Relaxed structures from a DFT study of these cases:
- methoxo(methyl)bis(methylcyclopentadienyl)hafnium adsorbed on a full inhibitor layer of acetylacetone (enol) (bound by Hacac → C5H7O2* + ½ H2; 2.5 per nm²) on bare Ru(0001)
- the reaction Hf(MeCp)2Me(OMe) → Hf(MeCp)2(OMe)* + Me* (Hf(MeCp)2Me(OMe) = methoxo(methyl)bis(methylcyclopentadienyl)hafnium) at a full inhibitor layer of acetylacetone (enol) (bound by Hacac → C5H7O2* + ½ H2; 2.5 per nm²) on bare Ru(0001)
- the reaction [C5H6O2]H* + Hf(MeCp)2Me(OMe) → [C5H6O2]Hf(MeCp)2(OMe)* + CH4 (Hf(MeCp)2Me(OMe) = methoxo(methyl)bis(methylcyclopentadienyl)hafnium) at a full inhibitor layer of acetylacetone (enol) (bound by Hacac → C5H7O2* + ½ H2; 2.5 per nm²) on bare Ru(0001)
- the reaction Hf(MeCp)2Me(OMe) → C14H19HfO* + H* (by C-H scission; Hf(MeCp)2Me(OMe) = methoxo(methyl)bis(methylcyclopentadienyl)hafnium) at a full inhibitor layer of acetylacetone (enol) (bound by Hacac → C5H7O2* + ½ H2; 2.5 per nm²) on bare Ru(0001)
- methoxo(methyl)bis(methylcyclopentadienyl)hafnium adsorbed on a full inhibitor layer of acetylacetone (enol) (bound by Hacac → C5H7O2* + ½ H2; 2.5 per nm²), less one molecule per cell, on bare Ru(0001)
- the reaction Hf(MeCp)2Me(OMe) → C14H19HfO* + H* (by C-H scission; Hf(MeCp)2Me(OMe) = methoxo(methyl)bis(methylcyclopentadienyl)hafnium) at a full inhibitor layer of acetylacetone (enol) (bound by Hacac → C5H7O2* + ½ H2; 2.5 per nm²), less one molecule per cell, on bare Ru(0001)
- the reaction [C5H6O2]H* + Hf(MeCp)2Me(OMe) → [C5H6O2]Hf(MeCp)2(OMe)* + CH4 (Hf(MeCp)2Me(OMe) = methoxo(methyl)bis(methylcyclopentadienyl)hafnium) at a full inhibitor layer of acetylacetone (enol) (bound by Hacac → C5H7O2* + ½ H2; 2.5 per nm²), less one molecule per cell, on bare Ru(0001)

They can include metastable forms and reference structures, such as a clean host or a free molecule. Learned potentials proposed many of the starting structures, and made any amorphous part.

A slab (C15H21O6Ru100), relaxed in r2SCAN+rVV10 with the first 50 atoms held:
142
Lattice="13.485 0 0 -6.7425 11.6784 0 0 0 25" pbc="T T F"
Ru 0 1.557 6
Ru 2.697 1.557 6
Ru 5.394 1.557 6
Ru 8.091 1.557 6
Ru 10.788 1.557 6
Ru -1.349 3.893 6
Ru 1.348 3.893 6
Ru 4.045 3.893 6
Ru 6.742 3.893 6
Ru 9.439 3.893 6
Ru -2.697 6.229 6
Ru 0 6.229 6
Ru 2.697 6.229 6
Ru 5.394 6.229 6
Ru 8.091 6.229 6
Ru -4.046 8.564 6
Ru -1.349 8.564 6
Ru 1.348 8.564 6
Ru 4.045 8.564 6
Ru 6.742 8.564 6
Ru -5.394 10.9 6
Ru -2.697 10.9 6
Ru 0 10.9 6
Ru 2.697 10.9 6
Ru 5.394 10.9 6
Ru 1.348 0.779 8.126
Ru 4.045 0.779 8.126
Ru 6.742 0.779 8.126
Ru 9.439 0.779 8.126
Ru 12.136 0.779 8.126
Ru 0 3.114 8.126
Ru 2.697 3.114 8.126
Ru 5.394 3.114 8.126
Ru 8.091 3.114 8.126
Ru 10.788 3.114 8.126
Ru -1.349 5.45 8.126
Ru 1.348 5.45 8.126
Ru 4.045 5.45 8.126
Ru 6.742 5.45 8.126
Ru 9.439 5.45 8.126
Ru -2.697 7.786 8.126
Ru 0 7.786 8.126
Ru 2.697 7.786 8.126
Ru 5.394 7.786 8.126
Ru 8.091 7.786 8.126
Ru -4.046 10.121 8.126
Ru -1.349 10.121 8.126
Ru 1.348 10.121 8.126
Ru 4.045 10.121 8.126
Ru 6.742 10.121 8.126
Ru 5.391 1.561 10.25
Ru -1.344 3.892 10.248
Ru 1.353 3.897 10.241
Ru 4.044 3.897 10.244
Ru -2.71 6.229 10.25
Ru 2.707 6.22 10.245
Ru 5.398 6.225 10.238
Ru -1.355 8.568 10.247
Ru 1.352 8.573 10.246
Ru -5.399 10.899 10.25
Ru -2.706 10.906 10.25
Ru 0.012 10.913 10.242
Ru 2.714 10.904 10.226
Ru 0.002 1.556 10.254
Ru 2.693 1.555 10.251
Ru 8.098 1.551 10.261
Ru 10.786 1.552 10.251
Ru 6.749 3.896 10.251
Ru 9.439 3.898 10.256
Ru 0.009 6.218 10.258
Ru 8.089 6.242 10.263
Ru -4.053 8.56 10.258
Ru 4.044 8.557 10.274
Ru 6.744 8.568 10.277
Ru 5.383 10.904 10.258
Ru 1.335 0.802 12.292
Ru 4.014 0.812 12.281
Ru 6.69 0.783 12.294
Ru 12.169 0.77 12.293
Ru 0.016 3.083 12.287
Ru 2.703 3.07 12.282
Ru 5.373 3.096 12.268
Ru 8.09 3.112 12.321
Ru 10.839 3.106 12.278
Ru -1.333 5.432 12.271
Ru 6.747 5.427 12.28
Ru 9.476 5.425 12.349
Ru -2.657 7.781 12.294
Ru -0.011 7.788 12.253
Ru 2.673 7.805 12.302
Ru 5.38 7.774 12.329
Ru -1.354 10.141 12.262
Ru 1.304 10.102 12.314
Ru 4.072 10.13 12.291
Ru -4.035 10.155 12.317
Ru 6.696 10.155 12.299
Ru 4.087 5.376 12.435
Ru 1.3 5.457 12.363
Ru 8.064 7.833 12.43
Ru 9.494 0.802 12.463
O 6.763 0.659 14.398
C 4.806 5.81 14.438
C 2.316 6.248 14.443
O 2.573 7.559 14.401
O -2.748 7.714 14.406
C 0.759 10.069 14.438
C 1.028 11.47 14.439
C 9.395 1.717 14.461
O 8.301 2.626 14.508
C 3.456 5.35 14.519
C 9.795 5.53 14.511
C 0.981 5.773 14.536
C -3.84 6.95 14.46
O 5.049 7.209 14.528
C 8.216 9.009 14.486
O -4.109 9.793 14.484
C 9.116 0.32 14.561
H 7.495 2.01 14.582
H 11.027 3.155 14.624
H 6.866 5.083 14.561
H 4.111 7.596 14.598
C 8.356 7.6 14.579
H -3.352 9.109 14.557
H -0.276 9.82 14.691
H 6.891 10.704 14.725
H -2.693 5.23 14.829
H 0.234 6.516 14.81
H 3.278 4.353 14.908
H 1.492 9.405 14.886
H 0.83 4.793 14.978
H 8.999 4.959 14.981
H 7.537 7.048 15.019
H 3.131 11.345 14.982
C 10.603 2.283 15.143
H 5.63 3.95 15.094
C 5.897 5.009 15.083
H 11.391 1.531 15.199
H 6.186 9.124 15.17
C 7.093 9.722 15.173
H 6.057 5.354 16.112
H 10.33 2.615 16.153
H 7.402 9.91 16.209

A slab (C15H21O6Ru100), relaxed in r2SCAN+rVV10 with the first 50 atoms held:
142
Lattice="13.485 0 0 -6.7425 11.6784 0 0 0 25" pbc="T T F"
Ru 0 1.557 6
Ru 2.697 1.557 6
Ru 5.394 1.557 6
Ru 8.091 1.557 6
Ru 10.788 1.557 6
Ru -1.349 3.893 6
Ru 1.348 3.893 6
Ru 4.045 3.893 6
Ru 6.742 3.893 6
Ru 9.439 3.893 6
Ru -2.697 6.229 6
Ru 0 6.229 6
Ru 2.697 6.229 6
Ru 5.394 6.229 6
Ru 8.091 6.229 6
Ru -4.046 8.564 6
Ru -1.349 8.564 6
Ru 1.348 8.564 6
Ru 4.045 8.564 6
Ru 6.742 8.564 6
Ru -5.394 10.9 6
Ru -2.697 10.9 6
Ru 0 10.9 6
Ru 2.697 10.9 6
Ru 5.394 10.9 6
Ru 1.348 0.779 8.126
Ru 4.045 0.779 8.126
Ru 6.742 0.779 8.126
Ru 9.439 0.779 8.126
Ru 12.136 0.779 8.126
Ru 0 3.114 8.126
Ru 2.697 3.114 8.126
Ru 5.394 3.114 8.126
Ru 8.091 3.114 8.126
Ru 10.788 3.114 8.126
Ru -1.349 5.45 8.126
Ru 1.348 5.45 8.126
Ru 4.045 5.45 8.126
Ru 6.742 5.45 8.126
Ru 9.439 5.45 8.126
Ru -2.697 7.786 8.126
Ru 0 7.786 8.126
Ru 2.697 7.786 8.126
Ru 5.394 7.786 8.126
Ru 8.091 7.786 8.126
Ru -4.046 10.121 8.126
Ru -1.349 10.121 8.126
Ru 1.348 10.121 8.126
Ru 4.045 10.121 8.126
Ru 6.742 10.121 8.126
Ru 5.391 1.561 10.25
Ru -1.345 3.893 10.247
Ru 1.354 3.897 10.241
Ru 4.044 3.896 10.243
Ru 6.748 3.894 10.25
Ru 2.707 6.22 10.245
Ru 5.396 6.226 10.238
Ru -1.353 8.569 10.247
Ru 1.351 8.573 10.247
Ru -2.704 10.905 10.248
Ru 0.012 10.913 10.243
Ru 2.714 10.904 10.226
Ru 0.003 1.554 10.253
Ru 2.692 1.553 10.252
Ru 8.098 1.551 10.261
Ru 10.787 1.552 10.253
Ru 9.439 3.898 10.257
Ru -2.709 6.229 10.25
Ru 0.008 6.218 10.258
Ru 8.091 6.241 10.263
Ru -4.053 8.56 10.257
Ru 4.045 8.558 10.273
Ru 6.743 8.567 10.281
Ru -5.398 10.9 10.252
Ru 5.383 10.904 10.26
Ru 1.337 0.808 12.292
Ru 4.016 0.812 12.282
Ru 6.69 0.781 12.296
Ru 12.167 0.775 12.292
Ru 0.016 3.083 12.287
Ru 2.704 3.068 12.282
Ru 5.373 3.093 12.267
Ru 8.088 3.11 12.32
Ru 10.84 3.106 12.279
Ru -1.332 5.434 12.271
Ru 6.746 5.424 12.278
Ru -2.655 7.78 12.297
Ru -0.012 7.789 12.252
Ru 2.673 7.806 12.303
Ru 5.374 7.771 12.329
Ru -1.354 10.139 12.261
Ru 1.307 10.101 12.316
Ru 4.066 10.13 12.29
Ru -4.03 10.154 12.312
Ru 6.695 10.158 12.314
Ru 4.088 5.375 12.433
Ru 9.476 5.426 12.35
Ru 1.3 5.456 12.362
Ru 8.068 7.819 12.413
Ru 9.495 0.803 12.46
O 6.77 0.653 14.401
C 4.805 5.809 14.432
C 2.314 6.233 14.447
O 2.566 7.546 14.402
O -2.765 7.728 14.413
C 0.785 10.068 14.448
C 1.042 11.471 14.443
C 9.394 1.728 14.455
O 8.294 2.628 14.504
H 6.868 5.085 14.535
C 3.457 5.342 14.52
C 9.782 5.542 14.515
C 0.982 5.749 14.541
C -3.856 6.961 14.463
O 5.042 7.209 14.527
C 8.208 9.02 14.464
O -4.12 9.8 14.478
H 6.737 10.639 14.486
C 9.126 0.329 14.562
H 7.492 2.004 14.58
H 11.024 3.173 14.59
H 4.099 7.591 14.596
C 8.34 7.611 14.571
H -3.364 9.106 14.554
H -0.245 9.807 14.706
H -2.708 5.244 14.84
H 0.23 6.486 14.815
H 3.285 4.343 14.908
H 1.528 9.412 14.891
H 0.839 4.766 14.978
H 8.984 4.97 14.981
H 7.515 7.063 15.004
H 3.146 11.361 14.983
C 10.602 2.308 15.125
H 5.639 3.955 15.094
C 5.904 5.014 15.069
C 7.049 9.745 15.066
H 11.393 1.561 15.193
H 6.197 9.083 15.195
H 7.365 10.145 16.036
H 10.33 2.66 16.127
H 6.08 5.368 16.093

A slab (C29H41HfO7Ru100), relaxed in r2SCAN+rVV10 with the first 50 atoms held:
178
Lattice="13.485 0 0 -6.7425 11.6784 0 0 0 27.5" pbc="T T F"
Ru 0 1.557 6
Ru 2.697 1.557 6
Ru 5.394 1.557 6
Ru 8.091 1.557 6
Ru 10.788 1.557 6
Ru -1.349 3.893 6
Ru 1.348 3.893 6
Ru 4.045 3.893 6
Ru 6.742 3.893 6
Ru 9.439 3.893 6
Ru -2.697 6.229 6
Ru 0 6.229 6
Ru 2.697 6.229 6
Ru 5.394 6.229 6
Ru 8.091 6.229 6
Ru -4.046 8.564 6
Ru -1.349 8.564 6
Ru 1.348 8.564 6
Ru 4.045 8.564 6
Ru 6.742 8.564 6
Ru -5.394 10.9 6
Ru -2.697 10.9 6
Ru 0 10.9 6
Ru 2.697 10.9 6
Ru 5.394 10.9 6
Ru 1.348 0.779 8.126
Ru 4.045 0.779 8.126
Ru 6.742 0.779 8.126
Ru 9.439 0.779 8.126
Ru 12.136 0.779 8.126
Ru 0 3.114 8.126
Ru 2.697 3.114 8.126
Ru 5.394 3.114 8.126
Ru 8.091 3.114 8.126
Ru 10.788 3.114 8.126
Ru -1.349 5.45 8.126
Ru 1.348 5.45 8.126
Ru 4.045 5.45 8.126
Ru 6.742 5.45 8.126
Ru 9.439 5.45 8.126
Ru -2.697 7.786 8.126
Ru 0 7.786 8.126
Ru 2.697 7.786 8.126
Ru 5.394 7.786 8.126
Ru 8.091 7.786 8.126
Ru -4.046 10.121 8.126
Ru -1.349 10.121 8.126
Ru 1.348 10.121 8.126
Ru 4.045 10.121 8.126
Ru 6.742 10.121 8.126
Ru 2.695 1.55 10.248
Ru 5.391 1.563 10.243
Ru 1.352 3.896 10.235
Ru 2.708 6.22 10.248
Ru 5.399 6.226 10.238
Ru -1.353 8.567 10.246
Ru 1.352 8.571 10.247
Ru -2.704 10.904 10.245
Ru 0.013 10.91 10.24
Ru 2.713 10.903 10.224
Ru 0.001 1.553 10.254
Ru 8.099 1.552 10.259
Ru 10.786 1.55 10.251
Ru -1.342 3.891 10.254
Ru 4.04 3.896 10.255
Ru 6.747 3.895 10.252
Ru 9.437 3.899 10.256
Ru -2.712 6.229 10.252
Ru 0.008 6.219 10.258
Ru 8.091 6.242 10.26
Ru -4.054 8.561 10.261
Ru 4.043 8.558 10.272
Ru 6.747 8.568 10.278
Ru -5.399 10.904 10.269
Ru 5.382 10.904 10.256
Ru 1.338 0.797 12.316
Ru 4.043 0.802 12.268
Ru 6.691 0.778 12.288
Ru 12.153 0.77 12.29
Ru -0.014 3.103 12.278
Ru 2.721 3.081 12.28
Ru 5.38 3.093 12.266
Ru 8.085 3.108 12.324
Ru 10.835 3.105 12.274
Ru -1.334 5.434 12.272
Ru 6.75 5.426 12.281
Ru -2.654 7.78 12.299
Ru -0.012 7.787 12.252
Ru 2.673 7.806 12.304
Ru 5.378 7.78 12.323
Ru -4.028 10.147 12.313
Ru -1.357 10.139 12.259
Ru 1.303 10.098 12.318
Ru 4.067 10.133 12.29
Ru 6.687 10.151 12.302
Ru 4.093 5.378 12.444
Ru 9.478 5.422 12.354
Ru 1.302 5.455 12.363
Ru 8.062 7.837 12.446
Ru 9.495 0.806 12.463
O 6.763 0.622 14.382
C 4.841 5.852 14.424
C 2.351 6.243 14.447
O 2.579 7.559 14.408
O -2.757 7.716 14.417
C 8.185 8.97 14.448
C 0.76 10.035 14.448
C 1.029 11.434 14.433
C 9.373 1.696 14.455
H 2.557 2.296 14.522
O 8.276 2.601 14.516
H 6.91 5.12 14.509
C 3.503 5.365 14.53
C 9.818 5.518 14.52
C 1.029 5.73 14.545
C -3.839 6.934 14.47
O 5.056 7.256 14.512
O -4.139 9.767 14.473
C 9.111 0.293 14.552
H 7.475 1.976 14.577
H 4.106 7.623 14.583
C 8.35 7.564 14.585
H -3.377 9.078 14.55
H 6.743 10.598 14.6
H 1.567 0.8 14.66
H 10.947 3.173 14.683
H -0.274 9.784 14.7
H -2.663 5.23 14.83
H 0.258 6.443 14.834
H 0.792 2.411 14.886
H 1.497 9.373 14.89
H 3.345 4.384 14.964
H 0.928 4.744 14.986
H 9.032 4.932 14.989
H 7.542 7.007 15.036
H 3.132 11.327 14.976
C 1.705 1.828 15.051
H 5.686 4.03 15.135
C 5.955 5.082 15.064
C 7.053 9.679 15.126
H -2.924 11.612 15.111
H 11.378 1.531 15.15
C 10.567 2.259 15.157
H 6.193 9.026 15.239
H 5.087 2.199 15.631
C 4.047 0.306 16.099
H 6.156 5.476 16.07
H 7.407 10.003 16.114
H 10.299 2.513 16.191
H -0.702 3.577 16.172
C 4.726 1.513 16.382
H 12.963 0.806 16.479
H 2.15 5.666 17.117
Hf 2.382 1.83 17.238
C -0.627 3.669 17.257
O 2.78 3.722 17.312
C -3.026 11.375 17.324
C -0.034 1.131 17.385
H -3.548 10.438 17.445
H -0.059 4.573 17.48
H -1.642 3.814 17.639
C 4.846 1.654 17.78
C 2.746 5.031 17.782
H 3.756 5.454 17.832
C 0.007 2.464 17.87
H 5.499 3.685 17.915
H -5.914 10.916 18.182
C 0.689 0.303 18.274
C 4.191 0.54 18.367
C 5.539 2.764 18.497
H 6.592 2.517 18.659
H 2.307 5.083 18.787
C 0.764 2.444 19.066
C 1.193 1.121 19.314
H 4.126 0.343 19.427
H 5.091 2.958 19.474
H 1.002 3.309 19.668
H 1.774 0.789 20.16

A slab (C29H41HfO7Ru100), relaxed in r2SCAN+rVV10 with the first 50 atoms held:
178
Lattice="13.485 0 0 -6.7425 11.6784 0 0 0 27.5" pbc="T T F"
Ru 0 1.557 6
Ru 2.697 1.557 6
Ru 5.394 1.557 6
Ru 8.091 1.557 6
Ru 10.788 1.557 6
Ru -1.349 3.893 6
Ru 1.348 3.893 6
Ru 4.045 3.893 6
Ru 6.742 3.893 6
Ru 9.439 3.893 6
Ru -2.697 6.229 6
Ru 0 6.229 6
Ru 2.697 6.229 6
Ru 5.394 6.229 6
Ru 8.091 6.229 6
Ru -4.046 8.564 6
Ru -1.349 8.564 6
Ru 1.348 8.564 6
Ru 4.045 8.564 6
Ru 6.742 8.564 6
Ru -5.394 10.9 6
Ru -2.697 10.9 6
Ru 0 10.9 6
Ru 2.697 10.9 6
Ru 5.394 10.9 6
Ru 1.348 0.779 8.126
Ru 4.045 0.779 8.126
Ru 6.742 0.779 8.126
Ru 9.439 0.779 8.126
Ru 12.136 0.779 8.126
Ru 0 3.114 8.126
Ru 2.697 3.114 8.126
Ru 5.394 3.114 8.126
Ru 8.091 3.114 8.126
Ru 10.788 3.114 8.126
Ru -1.349 5.45 8.126
Ru 1.348 5.45 8.126
Ru 4.045 5.45 8.126
Ru 6.742 5.45 8.126
Ru 9.439 5.45 8.126
Ru -2.697 7.786 8.126
Ru 0 7.786 8.126
Ru 2.697 7.786 8.126
Ru 5.394 7.786 8.126
Ru 8.091 7.786 8.126
Ru -4.046 10.121 8.126
Ru -1.349 10.121 8.126
Ru 1.348 10.121 8.126
Ru 4.045 10.121 8.126
Ru 6.742 10.121 8.126
Ru -0.002 1.552 10.244
Ru 5.395 1.561 10.246
Ru 10.79 1.557 10.247
Ru -1.353 3.901 10.24
Ru 1.352 3.903 10.242
Ru 4.046 3.89 10.247
Ru 2.707 6.215 10.249
Ru 5.392 6.221 10.236
Ru -1.348 8.57 10.248
Ru 1.35 8.571 10.246
Ru -5.392 10.884 10.238
Ru -2.713 10.895 10.244
Ru 0.009 10.91 10.239
Ru 2.707 10.906 10.228
Ru 2.694 1.551 10.251
Ru 8.098 1.551 10.259
Ru 6.746 3.888 10.252
Ru 9.439 3.902 10.265
Ru -2.706 6.232 10.256
Ru 0.004 6.218 10.259
Ru 8.093 6.243 10.274
Ru -4.049 8.564 10.262
Ru 4.046 8.554 10.271
Ru 6.745 8.563 10.283
Ru 5.391 10.905 10.253
Ru 12.147 0.738 12.28
Ru 1.345 0.788 12.327
Ru 4.047 0.767 12.279
Ru 6.699 0.767 12.312
Ru 0.015 3.085 12.301
Ru 2.688 3.058 12.298
Ru 5.386 3.084 12.272
Ru 8.083 3.109 12.319
Ru 10.83 3.117 12.277
Ru -1.335 5.443 12.274
Ru 6.736 5.415 12.271
Ru -2.65 7.81 12.315
Ru -0.023 7.792 12.257
Ru 2.677 7.803 12.302
Ru 5.38 7.77 12.325
Ru -1.386 10.136 12.259
Ru 1.322 10.097 12.322
Ru 4.081 10.129 12.281
Ru -4.025 10.169 12.298
Ru 6.71 10.153 12.296
Ru 9.466 5.441 12.362
Ru 1.294 5.478 12.368
Ru 8.079 7.83 12.395
Ru 9.515 0.81 12.456
Ru 4.087 5.361 12.453
C 1.283 2.285 14.024
O 6.893 0.636 14.415
C 9.463 1.804 14.432
H 0.359 2.808 14.378
C 4.811 5.786 14.436
O 2.597 7.551 14.405
H 1.248 1.266 14.471
O 8.33 2.657 14.512
H 2.146 2.805 14.479
H 11.069 3.294 14.539
C 3.457 5.34 14.533
C 9.634 5.557 14.538
C 0.986 5.785 14.547
C 2.327 6.243 14.453
C 9.426 6.96 14.495
O 5.052 7.186 14.538
C 1.035 10.076 14.491
C 1.196 11.49 14.458
C 9.254 0.399 14.568
H 7.555 1.993 14.586
H 6.853 5.018 14.578
H 4.102 7.568 14.59
O -2.894 7.714 14.559
C 8.179 7.658 14.643
H 0.251 6.542 14.815
H 7.29 7.067 14.806
H -3.174 8.645 14.771
H 0.059 9.705 14.789
H -2.859 5.295 14.897
H 1.862 9.504 14.896
H -1.814 10.627 14.89
H 6.708 10.658 14.854
H 3.447 1.115 15.017
H 3.284 4.356 14.952
H 0.823 4.817 15.011
H 8.842 4.947 14.959
C 8.073 9.02 14.98
H 5.929 9.061 14.991
H 3.306 11.464 14.981
H 11.471 1.684 15.143
C 10.668 2.421 15.08
H 5.599 3.925 15.129
C 5.886 4.979 15.103
O -4.328 9.731 15.297
C 6.771 9.661 15.313
C -1.968 11.198 15.796
C 3.968 0.679 15.86
H 10.4 2.772 16.086
H 6.052 5.341 16.127
H 6.717 9.82 16.397
H 0.36 1.772 16.654
H 12.75 0.433 17.047
H 2.505 2.702 17.017
C -1.47 10.932 17.078
C 3.98 1.161 17.189
Hf -3.936 10.603 17.18
O 1.255 0.045 17.327
C 0.192 0.939 17.346
H -3.01 7.562 17.313
H -0.814 10.118 17.345
H 7.809 7.882 17.38
C 3.316 2.403 17.682
H 4.034 3.227 17.718
C 4.754 0.251 17.955
C -3.551 8.227 17.971
C 8.521 8.404 18.002
H 0.044 1.35 18.352
H 6.131 9.713 18.572
H 2.906 2.278 18.686
C -2.996 9.071 18.948
H 4.955 0.335 19.014
C -5.281 9.352 18.994
H -1.949 9.168 19.186
C 6.842 9.803 19.395
C -4.055 9.802 19.55
H 6.851 10.843 19.72
H 6.466 9.196 20.222
H -3.955 10.533 20.34

A slab (C29H41HfO7Ru100), relaxed in r2SCAN+rVV10 with the first 50 atoms held:
178
Lattice="13.485 0 0 -6.7425 11.6784 0 0 0 27.5" pbc="T T F"
Ru 0 1.557 6
Ru 2.697 1.557 6
Ru 5.394 1.557 6
Ru 8.091 1.557 6
Ru 10.788 1.557 6
Ru -1.349 3.893 6
Ru 1.348 3.893 6
Ru 4.045 3.893 6
Ru 6.742 3.893 6
Ru 9.439 3.893 6
Ru -2.697 6.229 6
Ru 0 6.229 6
Ru 2.697 6.229 6
Ru 5.394 6.229 6
Ru 8.091 6.229 6
Ru -4.046 8.564 6
Ru -1.349 8.564 6
Ru 1.348 8.564 6
Ru 4.045 8.564 6
Ru 6.742 8.564 6
Ru -5.394 10.9 6
Ru -2.697 10.9 6
Ru 0 10.9 6
Ru 2.697 10.9 6
Ru 5.394 10.9 6
Ru 1.348 0.779 8.126
Ru 4.045 0.779 8.126
Ru 6.742 0.779 8.126
Ru 9.439 0.779 8.126
Ru 12.136 0.779 8.126
Ru 0 3.114 8.126
Ru 2.697 3.114 8.126
Ru 5.394 3.114 8.126
Ru 8.091 3.114 8.126
Ru 10.788 3.114 8.126
Ru -1.349 5.45 8.126
Ru 1.348 5.45 8.126
Ru 4.045 5.45 8.126
Ru 6.742 5.45 8.126
Ru 9.439 5.45 8.126
Ru -2.697 7.786 8.126
Ru 0 7.786 8.126
Ru 2.697 7.786 8.126
Ru 5.394 7.786 8.126
Ru 8.091 7.786 8.126
Ru -4.046 10.121 8.126
Ru -1.349 10.121 8.126
Ru 1.348 10.121 8.126
Ru 4.045 10.121 8.126
Ru 6.742 10.121 8.126
Ru 1.357 3.898 10.24
Ru 4.041 3.893 10.242
Ru 2.707 6.223 10.246
Ru 5.392 6.22 10.236
Ru 1.35 8.575 10.247
Ru -5.4 10.895 10.239
Ru -2.698 10.901 10.237
Ru 0.01 10.918 10.239
Ru 2.712 10.908 10.222
Ru 5.389 10.906 10.247
Ru 0.001 1.56 10.257
Ru 2.687 1.558 10.256
Ru 5.393 1.566 10.256
Ru 8.102 1.551 10.266
Ru 10.783 1.554 10.255
Ru -1.344 3.895 10.252
Ru 6.745 3.893 10.253
Ru 9.439 3.898 10.253
Ru -2.704 6.235 10.257
Ru 0.008 6.219 10.259
Ru 8.088 6.24 10.269
Ru -4.051 8.549 10.267
Ru -1.358 8.567 10.251
Ru 4.048 8.556 10.275
Ru 6.746 8.568 10.277
Ru 1.309 0.788 12.343
Ru 4.035 0.818 12.33
Ru 6.705 0.784 12.301
Ru 12.152 0.769 12.291
Ru -0.004 3.115 12.281
Ru 2.691 3.126 12.275
Ru 5.392 3.117 12.265
Ru 8.091 3.116 12.323
Ru 10.838 3.108 12.275
Ru -1.335 5.427 12.275
Ru 6.743 5.419 12.271
Ru 9.469 5.44 12.343
Ru -2.677 7.806 12.328
Ru -0.017 7.788 12.253
Ru 2.686 7.822 12.295
Ru 5.402 7.777 12.329
Ru -4.035 10.132 12.289
Ru -1.34 10.122 12.251
Ru 1.315 10.108 12.311
Ru 4.092 10.138 12.288
Ru 6.681 10.134 12.283
Ru 1.3 5.475 12.375
Ru 8.08 7.82 12.371
Ru 9.504 0.808 12.475
Ru 4.089 5.369 12.459
C -3.989 11.515 14.117
H -3.836 10.385 14.155
O 6.811 0.629 14.422
C 4.78 5.79 14.445
C 2.316 6.358 14.443
O 2.649 7.649 14.4
O -2.764 7.779 14.421
C 1.092 11.45 14.449
C 9.424 1.727 14.461
O 8.322 2.63 14.527
C 3.402 5.4 14.526
C 9.757 5.609 14.491
C 0.945 5.983 14.507
C -3.843 7.047 14.492
O 5.083 7.178 14.529
C 0.845 10.048 14.452
C 9.165 0.324 14.568
C 1.511 0.44 14.636
C 3.848 0.68 14.619
H 7.526 2.012 14.594
H 4.161 7.609 14.59
H 4.889 0.389 14.7
H 11.008 3.203 14.69
H 6.815 5.038 14.667
H 0.256 6.799 14.731
H 7.482 7.004 14.717
C 8.338 7.671 14.719
H -0.186 9.758 14.674
H -6.187 11.616 14.721
H -2.725 5.292 14.776
H 3.161 4.419 14.918
H 1.593 9.393 14.884
H 8.973 5.045 14.991
H 0.694 5.051 14.995
H 6.184 9.538 15.008
H 3.196 11.359 14.978
H 0.28 3.022 15.072
H 5.553 3.905 15.098
C 5.824 4.963 15.138
H 11.422 1.564 15.194
C 10.615 2.297 15.172
C 1.848 1.643 15.338
C 3.243 1.759 15.369
C 8.126 8.797 15.527
H 3.788 2.579 15.814
C 0.838 2.566 15.904
C 6.736 9.208 15.902
O -4.389 9.49 16.041
H 10.326 2.571 16.195
H 5.929 5.281 16.185
H 6.174 8.361 16.294
H -0.815 10.779 16.398
H 0.116 2.022 16.517
H 1.29 3.357 16.504
H -1.977 8.239 16.621
H 6.765 10.016 16.631
H -1.318 4.199 16.666
Hf -3.922 11.377 16.684
H -0.729 5.831 17.034
C -1.516 10.946 17.202
C -1.352 5.012 17.388
H 5.302 1.48 17.45
H -2.38 5.357 17.486
O 1.222 0.113 17.691
C -2.123 8.472 17.677
C 4.899 0.529 17.764
C -2.225 9.941 17.905
H -3.025 7.957 18.009
H -1.279 8.066 18.241
H -0.987 4.66 18.352
C 3.963 0.313 18.798
C 0.582 0.359 18.903
C -3.026 10.596 18.872
H 0.328 1.421 18.994
H 6.395 11.461 18.96
H 3.493 1.075 19.401
H -3.714 10.106 19.547
H 1.21 0.08 19.759
